Relaxed surfaces of W2C (P-31m)

Miller indices refer to the conventional cell with roughly a = 5.3 Å, c = 4.8 Å. A slab's termination, or an adsorbate's site, needn't be the most stable one. Unless it was free, the lattice is the bulk crystal's, which may come from another functional.

A (11-21) slab (24 C and 48 W atoms), relaxed in RPBE:
72
Lattice="7.1186 0 0 -2.5606 14.005 0 0 0 23.9675" pbc="T T F"
C 7.101 0.012 7.589
C 0.324 3.689 8.317
C 2.305 6.027 8.298
C -0.944 10.618 8.256
C 1.01 13.009 8.279
W -1.137 12.787 8.435
W 3.247 1.065 8.592
W 5.364 3.662 8.572
W 0.143 5.839 8.563
W 1.973 8.063 8.558
W 4.105 10.563 8.569
W 0.602 1.593 8.675
W 3.108 13.114 8.669
W 2.35 3.991 8.803
W 4.397 6.141 8.769
W -0.68 8.556 8.762
W 1.072 10.951 8.769
C 3.864 2.728 9.654
C 2.576 9.707 9.661
W 0.171 3.806 10.642
W 2.113 6.151 10.645
W -1.104 10.823 10.599
W 0.844 13.149 10.601
W 5.303 1.511 10.692
C 0.323 1.68 10.75
W 4.03 8.511 10.668
C 2.962 13.379 10.744
C 4.247 6.38 10.781
C -0.952 8.682 10.771
W -0.755 6.567 11.031
W 1.157 8.976 11.041
W 3.06 11.254 11.04
W -2.045 13.569 10.978
W 2.437 1.983 11.058
W 4.318 4.246 11.055
C 0.67 5.373 12.008
C -0.619 12.389 11.959
W 0.175 1.774 12.909
W 4.11 6.509 12.928
W -1.105 8.786 12.926
W 0.806 11.195 12.937
W 2.851 13.516 12.912
W 2.097 4.194 12.989
C 2.289 2.078 13.218
C 4.208 4.383 13.224
C 1.003 9.08 13.196
C 2.923 11.382 13.186
W 4.427 2.246 13.276
W 3.14 9.252 13.299
W -2.062 11.612 13.323
W -0.12 13.957 13.325
W -0.793 4.613 13.367
W 1.155 6.939 13.368
C 5.867 1.029 14.313
C 4.594 8.056 14.307
W -1.021 6.811 15.198
W 0.731 9.207 15.205
W 2.772 11.621 15.199
W -2.299 13.771 15.165
W 2.01 2.165 15.293
W 4.062 4.649 15.299
W 4.366 0.095 15.395
W 6.484 2.692 15.375
W 3.065 7.199 15.398
W 5.197 9.7 15.409
W -0.091 11.923 15.405
W 1.189 4.975 15.532
C 2.288 0.069 15.651
C 6.16 4.753 15.689
C 0.995 7.145 15.711
C 4.864 11.736 15.67
C 2.629 3.745 16.379

A (11-21) slab with H added as an adsorbate (24 C, 1 H and 48 W atoms), relaxed in RPBE with the first 37 atoms held:
73
Lattice="7.1186 0 0 -2.5606 14.005 0 0 0 23.9675" pbc="T T F"
C 7.101 0.012 6.339
C 2.305 6.027 7.048
C -0.944 10.618 7.006
C 1.01 13.009 7.029
C 0.324 3.689 7.067
W -1.137 12.787 7.185
W 3.247 1.065 7.342
W 5.364 3.662 7.322
W 0.143 5.839 7.313
W 1.973 8.063 7.308
W 4.105 10.563 7.319
W 0.602 1.593 7.425
W 3.108 13.114 7.419
W 4.397 6.141 7.519
W -0.68 8.556 7.512
W 1.072 10.951 7.519
W 2.35 3.991 7.553
C 3.864 2.728 8.404
C 2.576 9.707 8.411
W -1.104 10.823 9.349
W 5.303 1.511 9.442
W 0.171 3.806 9.392
W 2.113 6.151 9.395
W 4.03 8.511 9.418
W 0.844 13.149 9.351
C 0.323 1.68 9.5
C 4.247 6.38 9.531
C -0.952 8.682 9.521
C 2.962 13.379 9.494
W -2.045 13.569 9.728
W 2.437 1.983 9.808
W 4.318 4.246 9.805
W -0.755 6.567 9.781
W 1.157 8.976 9.791
W 3.06 11.254 9.79
C -0.619 12.389 10.709
C 0.67 5.373 10.758
W 0.172 1.799 11.655
W 2.092 4.191 11.746
W 4.113 6.514 11.676
W -1.104 8.779 11.68
W 0.811 11.199 11.701
W 2.841 13.511 11.66
C 1.007 9.081 11.946
C 2.929 11.383 11.934
C 2.284 2.077 11.962
W 4.418 2.253 12.032
C 4.205 4.387 11.971
W -0.796 4.606 12.111
W 1.155 6.937 12.121
W 3.142 9.256 12.056
W -2.056 11.613 12.074
W -0.106 13.963 12.067
C 5.895 1.013 13.019
C 4.592 8.058 13.065
W -1.024 6.802 13.948
W 2.782 11.633 13.947
W -2.273 13.756 13.905
W 1.99 2.167 14.034
W 4.05 4.655 14.042
W 0.743 9.202 13.957
W 3.063 7.188 14.149
W 4.4 0.173 14.181
W 6.423 2.646 14.171
W 5.216 9.699 14.161
W -0.054 11.935 14.155
W 1.174 4.959 14.288
C 2.313 0.069 14.383
C 6.151 4.737 14.425
C 4.889 11.73 14.412
C 0.993 7.135 14.458
C 2.625 3.733 15.124
H 5.129 1.654 15.219

A (11-21) slab with H added as an adsorbate (24 C, 1 H and 48 W atoms), relaxed in RPBE with the first 37 atoms held:
73
Lattice="7.1186 0 0 -2.5606 14.005 0 0 0 23.9675" pbc="T T F"
C 7.101 0.012 6.339
C 2.305 6.027 7.048
C -0.944 10.618 7.006
C 1.01 13.009 7.029
C 0.324 3.689 7.067
W -1.137 12.787 7.185
W 3.247 1.065 7.342
W 5.364 3.662 7.322
W 0.143 5.839 7.313
W 1.973 8.063 7.308
W 4.105 10.563 7.319
W 0.602 1.593 7.425
W 3.108 13.114 7.419
W 4.397 6.141 7.519
W -0.68 8.556 7.512
W 1.072 10.951 7.519
W 2.35 3.991 7.553
C 3.864 2.728 8.404
C 2.576 9.707 8.411
W -1.104 10.823 9.349
W 5.303 1.511 9.442
W 0.171 3.806 9.392
W 2.113 6.151 9.395
W 4.03 8.511 9.418
W 0.844 13.149 9.351
C 0.323 1.68 9.5
C 4.247 6.38 9.531
C -0.952 8.682 9.521
C 2.962 13.379 9.494
W -2.045 13.569 9.728
W 2.437 1.983 9.808
W 4.318 4.246 9.805
W -0.755 6.567 9.781
W 1.157 8.976 9.791
W 3.06 11.254 9.79
C -0.619 12.389 10.709
C 0.67 5.373 10.758
W 0.173 1.774 11.658
W 2.095 4.196 11.739
W 4.11 6.512 11.679
W -1.106 8.784 11.677
W 0.809 11.194 11.693
W 2.853 13.517 11.659
C 2.924 11.384 11.94
C 2.285 2.08 11.965
W 4.422 2.249 12.03
C 4.207 4.385 11.972
C 1.003 9.081 11.951
W -0.795 4.614 12.116
W 1.161 6.94 12.116
W 3.138 9.257 12.056
W -2.063 11.614 12.068
W -0.123 13.959 12.075
C 5.864 1.035 13.056
C 4.592 8.058 13.06
W -1.024 6.813 13.947
W -2.303 13.776 13.909
W 2.006 2.171 14.04
W 4.06 4.648 14.048
W 0.735 9.184 13.967
W 2.79 11.628 13.958
W 4.367 0.113 14.142
W 6.476 2.694 14.126
W 3.074 7.185 14.151
W 5.203 9.693 14.16
W -0.111 11.948 14.182
W 1.185 4.972 14.28
C 2.286 0.081 14.401
C 6.156 4.754 14.438
C 4.865 11.736 14.413
C 0.999 7.136 14.455
H 1.306 10.787 14.998
C 2.626 3.747 15.13

A (11-21) slab with H added as an adsorbate (24 C, 1 H and 48 W atoms), relaxed in RPBE with the first 37 atoms held:
73
Lattice="7.1186 0 0 -2.5606 14.005 0 0 0 23.9675" pbc="T T F"
C 7.101 0.012 6.339
C 2.305 6.027 7.048
C -0.944 10.618 7.006
C 1.01 13.009 7.029
C 0.324 3.689 7.067
W -1.137 12.787 7.185
W 3.247 1.065 7.342
W 5.364 3.662 7.322
W 0.143 5.839 7.313
W 1.973 8.063 7.308
W 4.105 10.563 7.319
W 0.602 1.593 7.425
W 3.108 13.114 7.419
W 4.397 6.141 7.519
W -0.68 8.556 7.512
W 1.072 10.951 7.519
W 2.35 3.991 7.553
C 3.864 2.728 8.404
C 2.576 9.707 8.411
W -1.104 10.823 9.349
W 5.303 1.511 9.442
W 0.171 3.806 9.392
W 2.113 6.151 9.395
W 4.03 8.511 9.418
W 0.844 13.149 9.351
C 0.323 1.68 9.5
C 4.247 6.38 9.531
C -0.952 8.682 9.521
C 2.962 13.379 9.494
W -2.045 13.569 9.728
W 2.437 1.983 9.808
W 4.318 4.246 9.805
W -0.755 6.567 9.781
W 1.157 8.976 9.791
W 3.06 11.254 9.79
C -0.619 12.389 10.709
C 0.67 5.373 10.758
W 0.172 1.777 11.663
W 4.107 6.511 11.683
W -1.108 8.782 11.68
W 0.805 11.196 11.69
W 2.846 13.522 11.662
W 2.103 4.189 11.75
C 1.001 9.08 11.948
C 2.921 11.387 11.935
C 2.283 2.074 11.963
W 4.421 2.251 12.036
C 4.216 4.389 11.973
W -0.773 4.604 12.121
W 1.165 6.938 12.114
W 3.135 9.257 12.053
W -2.066 11.617 12.071
W -0.111 13.947 12.073
C 5.865 1.041 13.072
C 4.581 8.061 13.068
W -1.038 6.808 13.949
W 2.78 11.625 13.948
W -2.291 13.784 13.912
W 2.026 2.166 14.021
W 4.066 4.638 14.033
W 0.728 9.2 13.957
W 4.368 0.097 14.15
W 6.495 2.708 14.132
W 3.052 7.183 14.149
W 5.202 9.706 14.157
W -0.085 11.933 14.153
W 1.164 4.978 14.263
C 2.294 0.091 14.413
C 4.871 11.745 14.415
C 6.139 4.754 14.463
C 0.983 7.136 14.464
C 2.639 3.741 15.285
H 2.719 3.668 16.38

A (11-21) slab (15 C and 30 W atoms), relaxed in r2SCAN with the first 18 atoms held:
45
Lattice="7.0584 0 0 1.2535 6.9462 0 0 0 25.2312" pbc="T T F"
W 3.367 0.855 10.621
W 1.439 3.162 10.621
W 6.555 5.478 10.612
C 5.464 0.634 10.803
C 1.594 5.265 10.803
W 0.503 0.42 10.994
W 5.619 2.737 10.986
W 3.691 5.044 10.986
C 1.935 1.617 11.948
W 5.309 0.497 12.91
W 3.367 2.814 12.901
W 1.432 5.137 12.91
C 5.464 2.6 13.092
C 3.529 4.916 13.092
W 2.431 0.072 13.275
W 0.503 2.379 13.275
W 5.626 4.702 13.283
C 7.058 5.899 14.237
C 0.013 0.011 7.597
C 3.571 0.995 8.302
C 1.613 3.337 8.302
W 1.443 1.206 8.473
W 6.606 3.396 8.569
W 4.515 5.897 8.569
W 5.653 0.869 8.701
W 1.859 5.408 8.701
W 3.627 3.031 8.78
C 5.108 4.268 9.642
W 0.175 0.146 15.157
W 5.316 2.535 15.209
W 3.438 4.781 15.209
C 7.411 2.252 15.41
C 3.532 6.893 15.41
W 2.459 2.055 15.549
W 7.559 4.366 15.599
W 5.639 6.663 15.599
C 3.885 3.247 16.606
W 7.164 2.122 17.422
W 5.396 4.509 17.41
W 3.361 6.673 17.422
W 4.527 1.598 17.637
W 2.377 4.171 17.637
W 7.594 6.346 17.628
C 7.392 4.184 17.916
C 5.43 6.531 17.916

A (10-11) slab (12 C and 24 W atoms), relaxed in r2SCAN:
36
Lattice="5.2264 0 0 2.6132 6.5568 0 0 0 27.3174" pbc="T T F"
W 4.258 6.107 7.65
C 5.059 0.403 7.9
W 6.102 2.237 8.241
C 2.682 3.151 8.519
W 7.05 5.049 8.623
W 3.518 1.257 8.993
C 5.24 5.89 9.348
W 4.349 3.95 9.489
W 0.875 0.246 10.124
W 1.733 2.946 10.651
W 6.153 5.689 11.195
C 5.204 3.799 11.449
W 4.343 1.896 11.709
C 5.226 0.004 12.03
W 3.505 4.664 12.348
C 2.622 2.77 12.584
W 1.735 0.857 12.824
W 6.098 3.619 13.389
W 6.968 6.371 13.929
W 3.491 2.575 14.493
C 2.604 0.663 14.733
W 4.335 5.325 14.97
C 5.227 3.428 15.288
W 0.884 1.536 15.609
C 2.636 6.19 15.868
W 6.913 4.3 16.122
W 3.494 0.487 16.666
W 4.351 3.187 17.193
W 3.491 6.04 17.829
C 2.6 4.1 17.969
W 1.708 2.176 18.324
W 6.016 4.94 18.695
C 2.544 0.281 18.799
W 4.351 1.195 19.076
C 5.394 3.03 19.418
W 3.581 3.882 19.668

A (21-31) slab (21 C and 42 W atoms), relaxed in r2SCAN:
63
Lattice="7.0584 0 0 2.6164 9.8795 0 0 0 26.2615" pbc="T T F"
C 2.278 5.983 7.842
W 2.305 8.06 7.752
W 7.209 5.82 8.163
C 0.032 0.084 8.268
W 4.373 6.137 8.286
C 7.387 3.724 8.362
W 5.325 3.74 8.63
W 2.348 4.123 8.771
W 3.233 1.306 9.227
W 0.568 1.807 9.208
C 6.177 9.166 9.424
W 4.097 8.944 9.568
W 8.203 9.407 9.764
C 3.842 3.124 9.893
W 2.14 6.672 10.051
C 4.282 6.909 10.159
W 6.352 7.227 10.257
W 7.244 4.426 10.565
W 4.288 4.91 10.866
W 5.287 2.17 11.13
C 7.367 2.411 11.221
W 2.398 2.723 11.376
C 7.753 6.251 11.506
W 5.977 9.832 11.654
C 5.453 0.178 11.781
W 0.488 0.415 11.908
W 4.077 7.565 12.173
W 8.26 8.063 12.445
W 2.114 5.312 12.761
C 4.219 5.551 12.867
W 6.322 5.815 12.983
C 4.551 9.367 13.131
W 7.223 3.04 13.278
C 2.268 3.304 13.395
W 4.373 3.543 13.5
W 5.284 0.792 13.816
W 2.41 1.289 14.088
W 5.998 8.44 14.353
C 8.092 8.676 14.48
W 3.125 8.902 14.608
C 5.791 2.604 14.755
W 4.088 6.132 14.885
C 6.178 6.444 15.041
W 8.258 6.685 15.132
W 2.198 3.945 15.396
W 6.3 4.429 15.697
W 7.192 1.628 16.004
C 2.204 1.945 16.102
W 4.347 2.183 16.211
C 2.644 5.73 16.369
W 7.958 9.328 16.498
W 5.005 9.791 16.693
C 2.926 9.568 16.838
W 3.253 7.548 17.035
W 5.919 7.048 17.054
W 4.138 4.731 17.491
W 8.22 5.115 17.631
C 6.157 5.131 17.9
W 2.113 2.718 17.975
C 6.454 8.771 17.993
W 6.336 3.035 18.099
C 4.209 2.872 18.42
W 4.182 0.795 18.51

A (10-10) slab (18 C and 36 W atoms), relaxed in r2SCAN:
54
Lattice="5.2264 0 0 0 9.488 0 0 0 28.3186" pbc="T T F"
C 0 0 7.3
W 1.692 0.987 7.646
W 3.534 8.501 7.646
C 2.668 2.531 8.675
C 2.559 6.956 8.675
W 4.27 1.196 8.902
W 0.956 8.292 8.902
W 0.909 3.631 9.096
W 4.318 5.857 9.096
W 3.43 3.566 10.333
W 1.796 5.922 10.333
W 1.721 1.162 10.358
C 5.216 2.409 10.388
C 0.01 7.079 10.388
W 3.505 8.326 10.358
C 2.613 0 11.865
W 4.337 1.183 11.861
W 0.9 3.56 11.929
C 2.613 4.744 11.881
W 4.327 5.928 11.929
W 0.889 8.305 11.861
W 1.742 1.17 13.405
C 0 2.356 13.406
W 3.491 3.566 13.401
W 1.736 5.922 13.401
C 0 7.132 13.406
W 3.484 8.318 13.405
W 4.349 1.178 14.918
C 2.614 2.388 14.913
W 0.871 3.574 14.914
W 4.355 5.914 14.914
C 2.613 7.1 14.913
W 0.878 8.31 14.918
C 0 0 16.437
W 1.713 1.184 16.39
W 3.513 8.304 16.39
W 3.503 3.561 16.458
C 0 4.744 16.454
W 1.724 5.927 16.458
C 2.623 2.335 17.93
C 2.603 7.153 17.93
W 4.409 1.178 17.986
W 0.892 3.582 17.961
W 4.335 5.906 17.961
W 0.817 8.31 17.986
W 1.704 1.113 19.223
W 3.522 8.375 19.223
W 3.57 3.548 19.416
W 1.657 5.94 19.416
C 5.172 2.212 19.643
C 0.054 7.275 19.643
W 0.921 3.757 20.673
W 4.306 5.731 20.673
C 2.613 4.744 21.019
